Relaxed crystal structures

Ti2WCo9 (R3m), relaxed in r2SCAN:
{"group": "R3m", "cell": {"a": 5.06, "c": 18.62}, "sites": [["Ti", "3a", 0, 0, 0], ["Ti", "3a", 0, 0, 0.2169], ["W", "3a", 0, 0, 0.4325], ["Co", "9b", 0.1605, 0.8395, 0.774], ["Co", "9b", 0.1656, 0.8344, 0.5495], ["Co", "9b", 0.1734, 0.8266, 0.3273]]}

TiCo2Rh (P4/mmm), relaxed in r2SCAN:
{"group": "P4/mmm", "cell": {"a": 3.561, "c": 4.012}, "sites": [["Ti", "1a", 0, 0, 0], ["Rh", "1c", 0.5, 0.5, 0], ["Co", "2e", 0, 0.5, 0.5]]}

TiCo2Rh (P4/mmm), no spin, relaxed in r2SCAN:
{"group": "P4/mmm", "cell": {"a": 3.636, "c": 3.662}, "sites": [["Ti", "1a", 0, 0, 0], ["Rh", "1c", 0.5, 0.5, 0], ["Co", "2e", 0, 0.5, 0.5]]}

TiCo2Ir (P4/mmm), relaxed in r2SCAN:
{"group": "P4/mmm", "cell": {"a": 3.651, "c": 3.833}, "sites": [["Ti", "1a", 0, 0, 0], ["Ir", "1c", 0.5, 0.5, 0], ["Co", "2e", 0, 0.5, 0.5]]}
